Relaxed structures: amorphous SiO2/HfO2 with an oxide layer of 50% Ca and 50% Mo

Each slab has the added oxide between SiO2 below and HfO2 above. Learned potentials melted, quenched and relaxed it. DFT then relaxed only its middle, for up to 12 steps.

A slab (Ca4Hf24Mo4O112Si24), relaxed in r2SCAN:
168
Lattice="10.5 0 0 0 10.5 0 0 0 30" pbc="T T F"
O 2.17 0.05 5.404
O 4.675 0.869 5.429
O 9.89 1.242 5.364
O 7.197 1.579 5.606
O 4.207 8.718 5.766
O 5.341 3.475 5.885
Si 3.661 10.243 6.034
Si 0.76 0.581 6.057
Si 5.706 1.906 6.149
O 4.379 6.017 6.143
O 2.787 3.875 6.246
Si 8.631 1.666 6.357
Si 4.265 4.461 6.598
Si 4.683 7.5 6.756
O 0.191 9.733 6.763
O 8.65 3.185 6.946
O 0.354 4.46 6.914
O 1.183 1.843 6.982
O 6.298 7.531 7.018
Si 1.56 3.396 7.193
O 8.454 5.859 7.321
Si 9.352 4.511 7.55
O 8.646 0.603 7.599
O 3.704 10.429 7.659
O 5.608 1.663 7.766
Si 7.62 7.162 7.905
O 8.622 8.437 7.902
Si 9.533 9.768 7.906
O 3.813 7.754 8.112
O 4.452 4.374 8.223
Si 4.726 0.668 8.689
O 2.054 3.38 8.739
O 9.582 4.357 9.146
Si 3.198 4.387 9.322
O 2.523 5.859 9.316
O 5.543 9.881 9.31
O 10.148 9.651 9.383
O 7.698 6.513 9.476
Si 3.119 7.331 9.476
O 4.029 1.454 9.937
O 1.902 8.3 9.863
Si 9.1 5.771 10.05
O 10.156 7.053 10.123
O 1.605 0.597 10.233
Si 0.358 8.51 10.31
O 4.42 7.486 10.442
Si 5.141 8.937 10.592
Si 3.076 0.575 10.931
O 3.559 4.187 10.896
O 3.932 9.772 11.306
O 6.485 8.697 11.431
O 9.128 5.194 11.576
Si 0.832 0.439 11.689
O 0.399 9.352 11.746
O 1.199 4.746 11.977
O 10.339 1.481 12.314
Si 2.79 4.571 12.308
O 2.37 0.843 12.438
O 6.172 0.613 12.47
Si 10.376 5.459 12.636
Si 6.706 9.636 12.743
Ca 8.175 1.612 13.018
O 3.233 5.977 13.066
O 10.465 6.935 13.128
O 3.032 3.38 13.345
O 8.191 9.722 13.299
O 6.449 3.045 13.398
Ca 4.639 1.763 13.626
O 5.634 8.947 13.836
O 10.174 4.488 14.016
Ca 1.081 2.467 14.063
O 5.493 5.464 14.194
Ca 9.608 8.414 14.441
Si 4.004 5.987 14.492
Si 6.307 4.107 14.554
O 9.574 1.628 15.002
O 7.766 4.627 14.95
Si 9.287 4.917 15.337
O 4.197 7.392 15.336
O 3.218 1.268 15.441
O 7.325 7.933 15.525
O 1.244 9.634 15.502
O 3.223 5.198 15.709
Mo 5.745 8.839 15.666
O 5.435 3.407 15.767
O 9.331 6.425 15.915
O 6.096 10.481 15.936
O 8.96 9.942 16.336
Mo 2.398 0.058 16.409
O 9.724 3.9 16.538
O 3.752 9.316 16.591
Mo 9.511 1.007 16.67
O 0.982 1.51 16.742
Hf 4.133 4.048 17.124
Hf 7.817 6.89 17.323
Hf 3.358 7.294 17.341
O 8.145 2.006 17.452
O 7.361 4.837 17.509
O 5.985 8.097 17.497
O 1.657 6.486 17.806
O 4.496 5.8 18.069
Mo 8.769 3.978 18.248
O 2.444 0.067 18.346
O 2.562 3.414 18.358
O 10.219 0.434 18.461
O 8.689 8.228 18.481
O 5.142 3.035 18.559
O 9.356 5.722 18.654
O 0.043 3.419 18.914
O 5.353 10.46 18.859
Hf 1.289 1.712 19.01
Hf 6.565 1.692 19.074
Hf 1.332 5.074 19.14
O 3.494 8.144 19.177
Hf 6.821 8.9 19.374
O 6.775 6.794 19.46
O 7.81 0.217 19.565
O 7.913 3.22 19.604
Hf 3.855 10.082 20.034
O 3.034 5.141 20.231
Hf 4.789 6.55 20.16
O 2.997 1.519 20.267
Hf 9.295 7.036 20.347
Hf 9.593 10.162 20.305
Hf 4.083 3.307 20.35
O 0.204 8.474 20.6
O 0.334 1.244 20.728
O 0.271 5.522 20.723
O 5.603 1.786 20.775
O 5.493 4.826 20.787
O 5.317 8.596 20.755
O 8.14 8.612 20.91
O 4.282 3.287 22.402
O 9.533 3.281 22.398
O 4.275 6.796 22.406
O 9.527 6.791 22.399
O 4.273 10.294 22.403
O 9.523 10.291 22.396
O 1.56 3.288 22.59
O 6.81 3.289 22.59
O 1.553 6.79 22.597
O 6.802 6.792 22.6
O 1.551 10.292 22.597
O 6.801 10.29 22.599
Hf 0.439 1.54 22.882
Hf 5.689 1.541 22.885
Hf 0.444 5.036 22.881
Hf 5.693 5.038 22.887
Hf 0.438 8.541 22.883
Hf 5.686 8.542 22.891
Hf 3.026 3.288 23.985
Hf 8.277 3.286 23.981
Hf 3.024 6.791 23.988
Hf 8.277 6.789 23.984
Hf 3.022 10.292 23.987
Hf 8.274 10.289 23.983
O 9.571 5.035 24.349
O 1.874 1.544 24.412
O 4.317 1.541 24.36
O 7.127 1.542 24.411
O 9.567 1.536 24.356
O 1.88 5.038 24.41
O 4.321 5.04 24.355
O 7.132 5.037 24.411
O 1.875 8.541 24.41
O 4.315 8.546 24.363
O 7.127 8.54 24.413
O 9.567 8.541 24.354

A slab (Ca4Hf24Mo4O112Si24), relaxed in r2SCAN:
168
Lattice="10.5 0 0 0 10.5 0 0 0 30" pbc="T T F"
O 2.688 8.373 5.398
O 5.634 8.903 5.438
O 8.114 7.74 5.495
O 8.917 5.226 5.73
O 0.233 7.231 5.72
O 9.83 2.774 5.943
O 7.098 3.295 6.147
O 2.514 5.866 6.068
Si 4.132 8.754 6.1
O 1.936 1.716 6.218
Si 9.237 6.753 6.158
Si 1.753 7.309 6.245
Si 7.04 8.724 6.242
O 4.581 2.198 6.408
Si 8.638 3.799 6.444
O 4.945 4.82 6.389
O 7.721 10.191 6.461
O 3.812 10.216 6.708
O 10.269 0.332 6.814
Si 0.407 1.832 6.77
Si 5.612 3.394 6.812
Si 3.354 1.25 6.919
Si 3.883 5.871 6.963
O 4.424 7.41 6.988
Si 8.854 0.055 7.574
O 9.16 6.843 7.781
O 6.888 8.104 7.764
O 1.863 7.658 7.865
O 8.757 3.938 8.07
O 0.353 2.418 8.308
O 8.46 1.379 8.424
O 5.71 3.415 8.416
O 3.043 1.366 8.488
O 3.432 5.638 8.518
Si 8.254 7.881 8.635
O 9.001 9.326 8.618
Si 9.342 2.672 8.902
Si 2.546 6.866 9.143
Si 5.561 3.247 9.999
O 1.305 6.186 9.973
Si 3.151 1.491 10.066
O 7.985 7.608 10.21
O 3.403 7.644 10.268
O 6.594 2.065 10.368
O 4.098 2.757 10.413
O 3.826 0.085 10.526
O 9.315 2.893 10.491
O 1.751 1.783 10.761
O 7.743 10.248 10.752
O 5.915 4.524 10.909
O 5.768 8.717 11.063
Si 7.374 8.735 11.198
Si 7.018 1.001 11.459
Si 1.068 5.775 11.532
Si 4.688 9.812 11.617
O 1.401 4.225 11.789
Si 3.501 7.373 11.896
O 10.042 6.14 11.959
Si 9.272 2.688 12.115
Si 1.633 2.634 12.172
O 5.662 0.49 12.284
O 4.733 6.418 12.308
Si 5.856 5.23 12.371
O 2.108 6.719 12.39
O 8.092 1.607 12.491
O 7.299 6.049 12.532
O 3.742 8.87 12.539
O 0.153 2.126 12.684
O 8.813 4.03 12.845
O 7.882 8.708 12.778
Si 8.871 5.637 12.979
O 2.856 2.318 13.096
O 5.616 4.383 13.715
Ca 4.754 2.09 14.114
Mo 8.213 9.742 14.332
O 9.011 6.26 14.436
O 6.959 0.334 14.582
O 9.831 10.472 14.618
Ca 6.76 6.748 14.797
O 0.327 3.865 14.861
O 3.999 0.197 15.098
O 5.003 8.086 15.389
O 2.993 3.706 15.573
O 7.998 8.59 15.634
Ca 5.128 4.348 16.145
Mo 1.364 3.866 16.179
Mo 4.199 9.401 16.214
O 5.9 2.301 16.363
Mo 10.258 0.666 16.52
O 8.721 1.412 16.468
Ca 9.622 7.031 16.492
O 1.198 1.843 16.564
O 1.274 5.592 16.715
O 6.835 5.693 16.675
O 2.576 8.917 16.726
O 10.498 9.422 16.944
O 5.179 9.95 17.666
Hf 6.678 2.203 18.095
O 0.306 3.76 18.254
O 10.274 0.905 18.395
O 5.469 4.002 18.361
O 2.752 3.755 18.526
O 8.01 3.753 18.465
O 0.29 7.196 18.47
O 5.563 7.301 18.542
O 8.144 7.428 18.459
O 7.613 0.307 18.608
O 2.782 7.176 18.64
Hf 1.566 8.864 18.642
O 2.469 0.314 18.661
Hf 6.776 5.589 18.668
Hf 6.723 8.967 18.845
Hf 1.5 5.519 18.886
Hf 1.454 2.101 18.963
O 5.205 1.813 19.558
O 10.477 9.212 19.936
Hf 3.991 0.268 20.045
Hf 9.14 0.397 20.047
Hf 4.214 3.784 19.974
Hf 9.318 3.773 20.012
Hf 9.428 7.337 20.033
Hf 4.201 7.245 20.067
O 5.282 9.169 20.24
O 0.038 5.488 20.261
O 5.307 5.516 20.289
O 0.093 2.15 20.41
O 8.047 5.597 20.414
O 2.735 8.988 20.443
O 2.838 2.071 20.531
O 8.031 2.098 20.523
O 2.802 5.467 20.5
O 8.005 9.038 20.503
O 3.926 0.301 22.157
O 9.175 0.303 22.155
O 3.921 3.811 22.154
O 9.172 3.803 22.156
O 3.927 7.303 22.154
O 9.176 7.306 22.153
O 6.649 0.303 22.347
O 1.402 7.306 22.345
O 1.399 0.305 22.351
O 1.396 3.804 22.351
O 6.646 3.804 22.35
O 6.651 7.306 22.353
Hf 2.512 2.055 22.64
Hf 7.763 2.054 22.64
Hf 2.514 5.555 22.638
Hf 7.763 5.554 22.639
Hf 2.518 9.055 22.64
Hf 7.767 9.055 22.641
Hf 5.183 0.303 23.738
Hf 10.43 0.302 23.739
Hf 5.175 3.804 23.737
Hf 10.426 3.803 23.74
Hf 5.18 7.304 23.739
Hf 10.433 7.304 23.735
O 3.886 2.06 24.109
O 9.135 2.055 24.113
O 3.883 5.557 24.114
O 9.136 5.557 24.11
O 3.891 9.053 24.114
O 9.142 9.056 24.113
O 1.076 2.053 24.167
O 6.326 2.053 24.163
O 1.076 5.555 24.161
O 6.325 5.553 24.164
O 1.082 9.053 24.163
O 6.332 9.056 24.165

A slab (Ca4Hf24Mo4O112Si24), relaxed in r2SCAN:
168
Lattice="10.5 0 0 0 10.5 0 0 0 30" pbc="T T F"
O 8.064 9.692 5.313
O 6.904 7.275 5.554
O 8.141 2.042 5.754
O 1.685 6.778 5.824
O 9.667 7.594 5.829
O 1.143 9.414 5.818
O 4.306 6.373 5.95
Si 8.178 8.204 6.018
O 1.596 1.596 6.132
O 2.412 4.269 6.192
Si 8.206 0.493 6.308
Si 0.683 7.931 6.352
O 10.346 3.455 6.507
Si 2.838 5.842 6.478
Si 5.647 7.048 6.606
Si 0.858 0.258 6.7
O 9.749 0.4 6.822
Si 1.409 3.101 6.765
Si 8.802 3.103 6.831
O 8.108 4.556 7.006
O 5.395 8.51 7.336
O 6.993 0.261 7.403
O 7.948 8.412 7.639
O 6.148 6.028 7.755
O 0.767 7.976 7.982
O 2.857 6.079 8.072
Si 6.639 9.309 8.071
O 8.52 2.298 8.227
O 1.36 10.481 8.223
Si 7.375 5.182 8.323
O 1.627 2.932 8.352
Si 0.899 9.18 9.073
O 8.444 5.959 9.236
O 6.852 3.969 9.257
Si 7.467 2.494 9.463
Si 2.759 6.689 9.617
O 6.201 9.559 9.605
O 6.149 1.596 9.662
Si 1.444 3.852 9.709
O 2.095 8.206 9.851
O 10.35 3.793 9.966
O 1.855 5.387 10.106
O 10.244 9.412 10.174
O 4.176 6.755 10.435
Si 5.742 0.326 10.557
O 8.368 2.281 10.797
O 2.201 2.944 10.819
Si 8.291 6.025 10.858
O 4.158 0.429 10.984
O 6.757 6.389 11.127
Si 9.472 3.361 11.253
O 9.468 7.059 11.256
Si 9.688 8.622 11.511
O 8.665 4.682 11.702
Si 5.279 6.875 11.678
O 6.487 0.351 11.991
O 5.653 8.456 12.043
O 8.302 9.188 12.012
O 0.008 2.708 12.333
Si 1.64 2.727 12.3
Si 3.403 0.194 12.392
O 2.785 9.219 12.376
O 0.246 8.783 12.724
Si 6.834 9.401 12.669
O 2.272 1.311 12.773
O 4.866 6.192 13.036
O 1.994 6.782 13.055
Si 1.714 8.368 13.203
O 2.089 3.968 13.261
O 4.381 0.216 13.725
Si 1.634 5.416 13.833
O 10.481 5.379 13.879
O 6.863 9.235 14.258
Ca 5.796 7.104 14.848
O 1.867 8.838 14.77
O 6.538 1.956 14.866
O 7.753 5.611 14.947
Mo 4.966 1.256 15.129
O 3.89 2.586 15.144
O 8.901 3.176 15.393
O 2.144 5.431 15.36
Mo 9.415 5.723 15.352
O 9.593 7.4 15.713
O 10.333 10.247 16.132
Ca 8.083 9.29 16.214
Ca 2.055 3.149 16.319
Mo 1.405 9.597 16.405
O 2.387 0.537 16.458
Mo 7.707 2.709 16.529
O 4.187 7.489 16.619
O 10.218 4.806 16.728
O 5.04 0.549 16.764
O 6.383 3.886 16.82
O 6.749 7.718 16.79
O 7.864 0.98 16.929
Hf 2.759 6.288 17.084
O 1.336 7.83 17.164
O 3.582 4.406 17.383
O 8.667 3.035 18.207
Hf 5.515 7.778 18.247
Ca 9.975 0.9 18.336
O 1.02 2.785 18.44
O 9.144 9.239 18.473
O 1.212 9.808 18.475
O 1.297 5.839 18.647
O 6.559 9.585 18.614
Hf 5.147 4.362 18.668
O 6.408 5.922 18.655
O 9.197 6.202 18.702
O 5.953 2.466 18.847
Hf 10.179 4.405 18.817
Hf 5.205 0.528 18.903
O 3.898 6.456 19.006
Hf 10.402 7.806 18.956
O 4.054 9.253 19.14
O 3.422 1.131 19.671
O 8.683 0.916 20.125
O 3.546 4.058 20.071
Hf 2.376 9.79 20.075
Hf 2.119 2.565 20.151
Hf 7.565 2.593 20.172
Hf 2.499 5.823 20.241
Hf 7.724 6.099 20.202
Hf 7.864 9.506 20.163
O 8.832 4.254 20.362
O 6.442 7.795 20.536
O 1.421 7.855 20.459
O 0.996 4.328 20.637
O 6.294 4.351 20.634
O 9.071 7.836 20.576
O 6.222 0.719 20.67
O 1.078 0.85 20.667
O 2.235 2.575 22.28
O 7.491 2.571 22.288
O 2.24 6.07 22.28
O 7.49 6.064 22.285
O 2.235 9.568 22.279
O 7.484 9.574 22.287
O 4.96 2.571 22.473
O 10.211 2.575 22.484
O 4.963 6.07 22.481
O 10.212 6.074 22.477
O 4.959 9.573 22.482
O 10.205 9.571 22.471
Hf 0.821 0.821 22.76
Hf 6.075 0.823 22.771
Hf 0.826 4.325 22.765
Hf 6.077 4.32 22.768
Hf 0.825 7.824 22.761
Hf 6.073 7.822 22.768
Hf 3.487 2.57 23.864
Hf 8.739 2.572 23.875
Hf 3.487 6.07 23.867
Hf 8.74 6.071 23.869
Hf 3.484 9.57 23.866
Hf 8.739 9.57 23.868
O 2.188 0.821 24.232
O 7.441 0.825 24.247
O 2.19 4.326 24.242
O 7.442 4.321 24.246
O 2.192 7.823 24.236
O 7.444 7.82 24.238
O 4.63 0.825 24.292
O 9.883 0.816 24.288
O 4.632 4.316 24.287
O 9.885 4.326 24.293
O 4.633 7.82 24.292
O 9.886 7.823 24.289

A slab (Ca4Hf24Mo4O112Si24), relaxed in r2SCAN:
168
Lattice="10.5 0 0 0 10.5 0 0 0 30" pbc="T T F"
O 3.106 8.949 5.326
O 0.48 10.253 5.355
O 5.95 8.423 5.477
O 4.925 0.256 5.806
O 8.492 9.428 5.913
Si 4.584 9.181 6.004
Si 1.683 9.349 6.049
O 8.967 1.576 6.055
Si 9.61 0.079 6.233
O 7.892 6.78 6.152
Si 7.364 8.308 6.321
O 0.907 7.991 6.442
O 6.48 2.259 6.569
O 8.209 4.13 6.745
O 10.202 5.732 6.864
Si 5.309 1.259 7.01
Si 8.014 2.541 6.977
Si 8.597 5.654 7.096
O 3.987 2.076 7.379
O 2.145 10.183 7.361
Si 0.682 6.831 7.52
O 4.511 8.769 7.598
O 10.131 0.107 7.791
O 2.105 6.207 7.892
O 7.072 8.589 7.904
O 5.833 0.377 8.273
O 1.533 2.036 8.339
Si 1.116 0.447 8.354
O 8.243 2.182 8.549
Si 5.747 9.278 8.543
Si 3.064 2.583 8.577
O 3.358 4.165 8.645
O 8.265 6.064 8.646
O 0.012 7.313 8.925
Si 2.675 5.5 9.212
Si 9.259 6.665 9.742
O 0.998 10.296 9.806
O 3.787 1.99 9.962
O 1.404 4.945 10.02
Si 7.926 1.831 10.075
O 5.643 9.028 10.128
O 7.634 0.255 10.325
O 3.381 6.578 10.275
O 6.506 2.592 10.409
O 8.426 7.807 10.509
O 9.692 5.565 10.826
Si 5.054 2.081 10.968
O 9.192 2.168 11.031
Si 6.446 10.018 11.15
Si 0.807 9.789 11.314
O 1.932 8.635 11.413
Si 0.608 4.974 11.505
Si 2.662 7.19 11.639
O 5.365 0.629 11.664
O 0.925 3.348 11.768
Si 8.544 8.313 12.032
O 9.948 9.173 12.045
O 0.835 0.72 12.114
Si 10.421 2.139 12.123
O 4.725 3.188 12.143
O 1.615 6.111 12.21
O 7.207 9.207 12.323
O 7.428 4.591 12.877
O 3.684 7.535 12.902
O 10.181 4.942 13.08
O 8.529 7.069 13.05
Si 8.72 5.507 13.414
Mo 5.851 3.8 13.508
O 9.951 2.162 13.647
O 2.091 9.603 14.137
Ca 0.032 0.171 14.41
O 4.986 4.94 14.38
O 6.065 2.443 14.549
Mo 3.372 8.504 14.497
Ca 0.596 3.769 14.926
O 8.82 9.279 14.932
O 4.783 9.416 14.908
O 8.624 5.334 15.006
O 1.202 1.584 15.81
O 10.259 7.231 15.926
O 2.788 7.563 15.88
O 8.441 3.017 16.169
O 2.129 4.984 16.17
Ca 5.36 0.815 16.312
Si 8.614 4.646 16.453
Mo 9.184 8.591 16.488
O 3.661 2.34 16.817
Hf 1.314 6.46 17.002
O 3.183 10.3 17.013
O 7.483 0.597 17.107
O 10.146 4.756 17.075
O 10.403 9.783 17.073
Mo 2.259 1.345 17.19
O 7.561 8.447 17.246
O 7.431 5.199 17.322
Si 7.807 2.134 17.402
O 6.366 2.767 17.891
Ca 3.51 4.196 18.195
O 1.548 2.659 18.419
O 9.669 7.657 18.541
O 8.905 2.481 18.609
O 1.934 8.088 18.657
O 5.241 0.28 18.819
O 1.641 5.465 18.794
O 5.201 8.251 18.822
O 1.815 0.275 18.925
O 5.245 5.398 18.947
Hf 6.926 9.487 18.937
Hf 6.936 4.391 19.127
Hf 0.045 4.149 19.167
Hf 3.586 9.383 19.186
O 8.859 10.256 19.246
Hf 0.185 9.325 19.252
O 8.831 5.084 19.407
O 3.662 2.654 20.057
O 7.274 7.967 20.226
Hf 8.818 1.414 20.428
Hf 5.334 1.574 20.432
Hf 5.268 6.795 20.389
Hf 8.96 6.842 20.39
Hf 1.88 1.665 20.457
O 7.017 2.723 20.462
Hf 1.915 6.757 20.462
O 0.081 2.715 20.579
O 3.532 8.064 20.689
O 6.987 0.198 20.827
O 0.181 8.02 20.791
O 0.179 0.235 20.879
O 3.557 0.213 20.861
O 0.239 5.435 20.875
O 3.538 5.561 20.909
O 6.947 5.552 20.913
O 1.83 1.39 22.53
O 5.331 1.39 22.534
O 8.831 1.391 22.534
O 1.832 6.642 22.54
O 5.331 6.638 22.537
O 8.834 6.642 22.536
O 1.834 4.115 22.729
O 5.333 4.111 22.73
O 8.834 4.115 22.734
O 1.834 9.363 22.732
O 5.334 9.361 22.728
O 8.832 9.363 22.73
Hf 0.084 5.23 23.021
Hf 3.584 5.229 23.019
Hf 7.084 5.227 23.019
Hf 0.082 10.478 23.015
Hf 3.585 10.476 23.014
Hf 7.085 10.478 23.017
Hf 1.833 2.64 24.116
Hf 5.333 2.639 24.12
Hf 8.833 2.64 24.12
Hf 1.832 7.892 24.124
Hf 5.333 7.891 24.12
Hf 8.832 7.891 24.121
O 0.083 1.345 24.487
O 3.583 1.344 24.485
O 7.084 1.344 24.491
O 0.086 3.785 24.544
O 3.583 3.786 24.544
O 7.082 3.785 24.546
O 0.082 6.596 24.495
O 3.585 6.595 24.492
O 7.083 6.595 24.49
O 0.082 9.039 24.544
O 3.584 9.037 24.545
O 7.081 9.036 24.545

A slab (Ca4Hf24Mo4O112Si24), relaxed in r2SCAN:
168
Lattice="10.5 0 0 0 10.5 0 0 0 30" pbc="T T F"
O 5.563 3.87 5.367
O 8.309 4.967 5.381
O 2.836 3.386 5.601
O 0.028 6.51 5.64
O 0.514 9.245 5.756
O 0.252 3.848 5.864
O 1.137 1.319 6.059
Si 7.028 4.199 6.069
Si 9.777 5.136 6.103
Si 4.324 3.213 6.243
O 6.629 0.207 6.261
O 9.182 0.542 6.28
O 7.637 2.713 6.277
Si 1.472 2.885 6.337
O 4.456 1.588 6.372
O 4.326 9.26 6.42
Si 0.607 7.782 6.471
Si 0.201 0.11 6.592
Si 5.103 0.162 6.813
Si 7.81 1.194 6.777
O 2.194 7.564 6.789
O 6.644 5.121 7.364
Si 3.623 8.075 7.359
O 4.559 6.758 7.573
O 4.365 4.037 7.665
O 9.522 5.233 7.69
O 10.154 7.907 7.794
O 1.792 2.909 7.929
Si 5.218 5.362 8.132
O 0.399 10.289 8.213
O 5.194 0.178 8.421
O 7.838 1.337 8.378
O 3.38 8.829 8.785
Si 10.381 8.952 9.026
Si 9.363 4.861 9.23
O 8.157 3.756 9.32
Si 1.744 3.596 9.418
Si 4.539 9.683 9.533
Si 7.987 2.211 9.69
O 0.234 4.076 9.732
O 5.539 5.392 9.698
O 2.674 4.891 9.864
O 9.071 9.27 9.961
O 0.953 8.353 10.069
O 5.786 8.796 10.119
O 9.047 6.097 10.156
O 9.372 1.731 10.4
O 2.188 2.408 10.503
O 6.781 2.014 10.789
O 3.684 10.024 10.88
O 3.35 7.196 11.084
Si 5.841 5.454 11.269
Si 2.809 5.581 11.394
Si 0.944 7.823 11.592
Si 6.147 8.373 11.648
Si 8.98 9.229 11.583
O 6.584 6.821 11.71
O 6.951 4.396 11.84
O 1.237 6.245 11.811
Si 3.447 8.675 11.812
Si 9.561 1.613 11.98
O 4.43 5.219 12.041
Si 1.993 2.705 12.083
O 7.471 9.16 12.127
Ca 9.318 5.543 12.233
O 9.897 7.993 12.175
O 9.62 0.028 12.296
Si 6.875 2.772 12.256
O 2.35 4.234 12.384
O 1.945 8.806 12.434
O 0.432 2.338 12.457
O 4.869 8.618 12.626
O 8.417 2.457 12.79
O 2.607 1.956 13.441
O 5.829 2.555 13.417
Ca 4.428 4.069 14.254
O 9.109 5.812 14.597
Mo 1.192 2.011 14.763
O 0.283 3.493 14.78
O 3.204 8.556 14.804
O 6.154 0.056 14.864
O 0.157 0.628 14.86
O 6.372 5.425 15.036
O 2.863 5.696 14.975
Mo 7.865 5.794 15.863
Mo 3.071 7.236 15.858
Mo 6.312 1.268 15.995
Ca 10.005 9.247 16.069
O 8.067 1.702 16.219
O 1.954 2.138 16.306
O 4.941 2.527 16.257
Ca 0.523 5.226 16.267
O 8.409 7.515 16.424
O 1.231 7.551 16.401
O 4.783 7.259 16.457
O 8.525 4.429 16.771
O 6.055 0.522 17.66
O 10.325 1.042 17.931
O 2.831 6.116 17.914
O 6.817 6.118 18.01
Hf 8.74 2.475 18.082
O 0.015 3.609 18.057
O 3.23 0.953 18.182
O 3.221 3.492 18.221
O 10.228 6.277 18.205
O 3.228 8.639 18.23
O 10.145 8.822 18.24
O 6.732 3.171 18.32
O 6.748 8.65 18.34
Hf 4.846 2.257 18.439
Hf 5.079 7.511 18.429
Hf 1.566 2.168 18.457
Hf 1.425 7.502 18.583
Hf 8.45 7.453 18.578
O 8.306 0.849 19.385
Hf 6.737 4.77 19.617
Hf 3.167 4.921 19.645
Hf 10.148 10.268 19.64
Hf 10.262 4.899 19.734
O 4.949 5.999 19.737
Hf 3.225 10.11 19.679
Hf 6.664 10.154 19.68
O 1.423 0.804 19.943
O 5.024 0.848 19.944
O 8.625 3.515 19.983
O 8.432 6.017 20.003
O 1.473 3.522 20.134
O 4.944 3.541 20.118
O 1.472 6.091 20.063
O 1.447 8.835 20.134
O 4.947 8.804 20.132
O 8.491 8.864 20.172
O 3.224 4.697 21.802
O 6.723 4.696 21.802
O 10.226 4.701 21.808
O 3.215 9.947 21.789
O 6.72 9.944 21.788
O 10.219 9.948 21.789
O 3.219 2.17 21.993
O 6.722 2.169 21.991
O 10.222 2.174 21.997
O 3.224 7.417 21.986
O 6.722 7.415 21.986
O 10.223 7.42 21.994
Hf 1.472 3.288 22.29
Hf 4.972 3.285 22.282
Hf 8.472 3.288 22.287
Hf 1.474 8.535 22.27
Hf 4.973 8.534 22.268
Hf 8.471 8.533 22.272
Hf 3.219 0.695 23.377
Hf 6.72 0.695 23.375
Hf 10.219 0.695 23.378
Hf 6.723 5.949 23.385
Hf 3.225 5.951 23.384
Hf 10.225 5.952 23.39
O 1.467 9.9 23.745
O 4.97 9.902 23.74
O 8.469 9.901 23.745
O 1.47 1.842 23.811
O 4.97 1.843 23.806
O 8.469 1.842 23.809
O 1.48 4.654 23.765
O 4.975 4.654 23.757
O 8.473 4.654 23.762
O 1.477 7.098 23.804
O 4.973 7.099 23.805
O 8.471 7.097 23.806
